Relaxed structures from a DFT study of these cases:
- an inhibitor layer of CF3C2H4SH (bound by CF3C2H4SH + OH* → C3H4SF3* + H2O) on amorphous SiO2 with 4.1 OH per nm²
- a full inhibitor layer of CF3C2H4SH (bound by CF3C2H4SH + OH* → C3H4SF3* + H2O) on amorphous SiO2 with 4.1 OH per nm²

They can include metastable forms and reference structures, such as a clean host or a free molecule. Learned potentials proposed many of the starting structures, and made any amorphous part.

A slab (C12F12H24O56S4Si29), relaxed in r2SCAN+rVV10 with the first 34 atoms held:
137
Lattice="12.0481 0 0 -0.1842 12.0409 0 0 0 30" pbc="T T F"
H 6.495 8.504 6
H 1.397 2.37 6.221
H 5.891 4.253 6.189
H 11.44 11.547 6.235
O 0.269 11.591 6.618
O 0.771 2.226 6.933
O 8.161 3.645 7.092
H 10.633 4.226 7.212
Si 6.606 3.958 7.436
Si 6.571 8.685 7.449
Si 0.771 0.764 7.654
O 7.192 10.182 7.744
H 2.94 4.14 7.884
Si 9.444 3.98 8.027
O 5.941 2.668 8.148
O 7.549 7.546 8.092
O 5.076 8.57 8.086
O 2.237 0.405 8.21
O 6.488 5.182 8.481
O 9.145 0.083 8.704
O 11.695 0.874 8.784
O 9.067 5.368 8.81
O 3.884 10.753 8.875
O 9.703 2.679 8.951
Si 7.654 6.183 8.968
Si 7.948 10.878 9.001
Si 3.326 0.06 9.346
Si 10.2 1.178 9.301
Si 4.285 9.267 9.312
O 8.806 9.659 9.647
O 2.968 8.441 9.835
O 6.863 11.426 10.101
O 5.329 9.28 10.562
O 2.308 11.819 10.685
Si 3.015 4.293 9.328
O 3.033 5.89 9.452
O 4.473 1.161 9.659
Si 5.365 2.513 9.667
O 4.379 3.74 9.992
O 1.799 3.6 10.149
O 7.305 6.462 10.516
Si 2.862 7.017 10.563
O 6.531 2.627 10.798
O 10.335 1.101 10.906
Si 9.189 9.474 11.218
O 1.412 6.781 11.251
O 11.721 3.279 11.543
O 10.667 10.015 11.5
O 4.14 7.027 11.579
Si 1.29 3.308 11.663
O 9.006 7.963 11.742
Si 7.091 11.489 11.707
O 9.025 3.17 11.807
Si 10.444 2.367 11.925
Si 4.971 8.401 11.916
Si 7.583 2.438 12.022
Si 7.664 7.073 11.958
Si 1.999 0.283 12.138
O 7.932 0.863 12.059
O 8.157 10.349 12.106
O 1.952 1.919 12.212
O 0.313 11.811 12.353
O 6.411 7.967 12.511
O 1.691 4.573 12.635
Si 1.16 6.118 12.711
O 5.841 11.291 12.711
Si 11.408 10.607 12.809
O 3.975 9.239 12.869
O 7.964 5.91 13.026
O 11.677 6.147 13.268
O 2.74 11.604 13.262
O 10.755 1.838 13.413
O 0.225 9.354 13.351
O 7.024 2.781 13.507
O 1.923 7.169 13.702
O 10.335 11.247 13.869
H 5.565 5.818 13.95
Si 3.358 10.269 13.963
H 7.836 10.093 14.253
Si 1.137 8.457 14.351
Si 5.944 11.281 14.366
Si 10.279 0.723 14.482
Si 8.397 5.82 14.593
O 8.72 1.033 14.769
O 8.872 4.276 14.843
Si 11.284 6.472 14.838
H 4.833 7.194 14.769
O 6.183 0.757 14.895
Si 7.338 1.897 14.867
C 5.319 6.23 14.926
O 9.699 6.772 14.904
O 2.268 9.477 14.881
O 7.172 10.381 14.887
O 4.552 10.703 14.938
H 3.57 4.996 14.96
H 9.727 4.169 15.302
O 0.062 7.784 15.373
C 4.381 5.271 15.642
S 6.885 6.603 15.83
H 4.91 4.362 15.933
S 11.871 4.726 15.882
S 11.446 0.964 16.213
H 4.422 1.644 16.384
F 2.986 6.936 16.599
H 0.219 10.263 16.595
H 9.863 11.033 16.588
S 7.13 2.932 16.699
C 3.723 5.835 16.872
C 10.627 11.556 17.163
C 4.663 1.823 17.432
F 2.877 4.928 17.418
H 6.52 0.7 17.461
C 11.777 10.62 17.502
C 11.66 5.223 17.637
H 9.675 6.109 17.584
F 10.378 8.705 17.604
C 6.162 1.707 17.67
H 4.299 2.813 17.711
H 9.678 4.351 17.793
H 0.119 6.174 17.794
F 4.596 6.177 17.829
F 4.027 11.594 17.944
F 2.554 0.948 18.02
C 10.199 5.275 18.057
H 0.485 11.128 18.103
H 10.164 11.949 18.067
C 3.882 0.823 18.244
H 0.149 4.453 18.191
C 11.315 9.414 18.276
F 0.291 8.578 18.525
H 6.405 1.942 18.706
C 10.052 5.453 19.547
F 10.772 9.75 19.46
F 4.076 0.981 19.567
F 8.757 5.496 19.902
F 10.63 6.586 19.982
F 10.62 4.433 20.226
